Relaxed surfaces of Mn2RuFeO6 (R-3)

Miller indices refer to the conventional cell with roughly a = 5.1 Å, c = 28.1 Å. A slab's termination, or an adsorbate's site, needn't be the most stable one. Unless it was free, the lattice is the bulk crystal's, which may come from another functional.

A (0001) slab (4 Fe, 8 Mn, 24 O and 4 Ru atoms, net moment 8 μB), relaxed in r2SCAN+U:
40
Lattice="5.1438 0 0 -2.5719 4.4546 0 0 0 32.4946" pbc="T T F"
Mn 0 0 7.657
O 3.263 0.006 8.054
O 0.946 1.626 8.054
O 3.507 2.823 8.054
Ru 2.572 1.485 9.08
Fe 0 2.97 9.272
O 1.84 0.093 10.299
O 4.143 1.547 10.299
O 1.733 2.814 10.299
Mn 0 0 11.187
Mn 2.572 1.485 11.953
O 0.724 1.355 12.813
O -1.761 3.15 12.813
O 1.036 4.404 12.813
Fe 0 2.97 13.652
Ru 0 0 14.106
O -0.727 1.547 15.052
O 1.596 3.052 15.052
O -0.869 4.31 15.052
Mn 2.572 1.485 15.919
Mn 0 2.97 16.576
O 3.441 0.144 17.443
O 0.976 1.403 17.443
O 3.298 2.908 17.443
Ru 0 0 18.389
Fe 2.572 1.485 18.842
O 1.536 0.05 19.682
O 4.332 1.305 19.682
O 1.848 3.1 19.682
Mn 0 2.97 20.542
Mn 0 0 21.308
O 0.839 1.64 22.196
O -1.571 2.908 22.196
O 0.732 4.361 22.196
Fe 2.572 1.485 23.223
Ru 0 2.97 23.415
O -0.935 1.632 24.441
O 1.626 2.829 24.441
O -0.691 4.449 24.441
Mn 0 0 24.838

A (0001) slab (4 Fe, 8 Mn, 24 O and 4 Ru atoms, net moment 8 μB), relaxed in r2SCAN+U:
40
Lattice="5.1438 0 0 -2.5719 4.4546 0 0 0 32.3756" pbc="T T F"
Mn 0 0 7.644
O 0.857 1.662 8.062
O -1.561 2.881 8.062
O 0.704 4.366 8.062
Fe 2.572 1.485 8.959
Ru 0 2.97 9.268
O 1.826 0.037 10.28
O 4.199 1.562 10.28
O 1.691 2.855 10.28
Mn 0 0 11.188
Mn 2.572 1.485 11.835
O 0.724 1.422 12.701
O -1.702 3.116 12.701
O 0.978 4.371 12.701
Ru 0 2.97 13.649
Fe 0 0 14.094
O -0.721 1.613 14.943
O 1.536 3.023 14.943
O -0.814 4.273 14.943
Mn 2.572 1.485 15.799
Mn 0 2.97 16.576
O 3.386 0.182 17.433
O 1.036 1.431 17.433
O 3.293 2.842 17.433
Fe 0 0 18.281
Ru 2.572 1.485 18.727
O 1.594 0.084 19.675
O 4.274 1.339 19.675
O 1.847 3.032 19.675
Mn 0 2.97 20.541
Mn 0 0 21.188
O 0.88 1.6 22.095
O -1.627 2.892 22.095
O 0.746 4.417 22.095
Ru 2.572 1.485 23.108
Fe 0 2.97 23.416
O 1.868 0.089 24.314
O 4.133 1.573 24.314
O 1.715 2.792 24.314
Mn 0 0 24.732

A (01-18) slab (8 Fe, 16 Mn, 48 O and 8 Ru atoms, net moment 16 μB), relaxed in r2SCAN+U:
80
Lattice="5.1438 0 0 0 15.1287 0 0 0 25.3105" pbc="T T F"
O 0.991 3.767 7.295
O 1.047 11.077 7.28
O 3.602 9.847 7.91
O 1.87 14.013 7.925
O 3.257 2.616 8.06
O 1.901 6.292 8.056
Fe 2.364 12.209 8.2
Ru 2.409 4.44 8.27
Mn 2.477 0.803 8.368
Mn 2.562 8.278 8.401
Fe 5.005 3.059 8.707
Ru 5.102 10.587 8.704
Mn 0.045 14.189 8.724
O 4.212 12.398 8.753
Mn 0.086 6.67 8.869
O 0.605 1.23 9.019
O 4.232 4.934 9.017
O 0.702 8.738 9.021
O 1.458 11.533 9.792
O 3.59 0.087 9.933
O 1.571 3.943 9.867
O 3.576 7.581 10.013
O 4.4 2.768 10.746
O 4.365 10.347 10.65
O 0.885 6.596 10.83
O 0.77 14.245 10.751
Ru 5.11 0.957 10.912
Fe 5.123 8.599 10.994
Mn 5.122 4.79 11.138
Mn 5.121 12.358 11.115
Mn 2.53 10.758 11.382
Mn 2.575 3.234 11.515
Fe 2.548 14.626 11.505
Ru 2.576 7.109 11.629
O 1.68 1.421 11.74
O 1.75 8.917 11.783
O 3.277 12.838 11.82
O 3.296 5.292 11.852
O 4.149 0.458 12.538
O 4.108 7.979 12.574
O 1.036 11.7 12.736
O 0.995 4.092 12.772
O 1.867 6.841 13.491
O 3.394 10.762 13.528
O 1.848 14.387 13.458
O 3.464 3.129 13.57
Ru 2.568 12.57 13.682
Mn 2.569 1.316 13.795
Fe 2.596 5.053 13.805
Mn 2.614 8.921 13.929
Mn 0.022 7.321 14.195
Mn 0.022 14.889 14.172
Fe 0.021 11.08 14.316
Ru 0.034 3.593 14.398
O 4.259 13.083 14.481
O 0.744 1.782 14.565
O 4.374 5.434 14.559
O 0.779 9.332 14.66
O 1.568 12.098 15.297
O 3.572 0.607 15.443
O 1.554 4.463 15.378
O 3.686 8.146 15.519
O 4.539 3.32 16.292
O 4.442 10.941 16.29
O 0.911 14.745 16.293
Mn 5.057 13.009 16.441
Fe 0.139 1.492 16.603
Mn 5.099 5.49 16.587
O 0.932 7.281 16.558
Ru 0.042 9.092 16.607
Mn 2.667 3.747 16.942
Mn 2.582 11.401 16.909
Ru 2.735 0.11 17.04
Fe 2.78 7.47 17.111
O 1.887 1.934 17.251
O 3.243 13.387 17.255
O 3.274 5.666 17.386
O 1.542 9.832 17.4
O 4.153 0.783 18.016
O 4.096 8.602 18.031
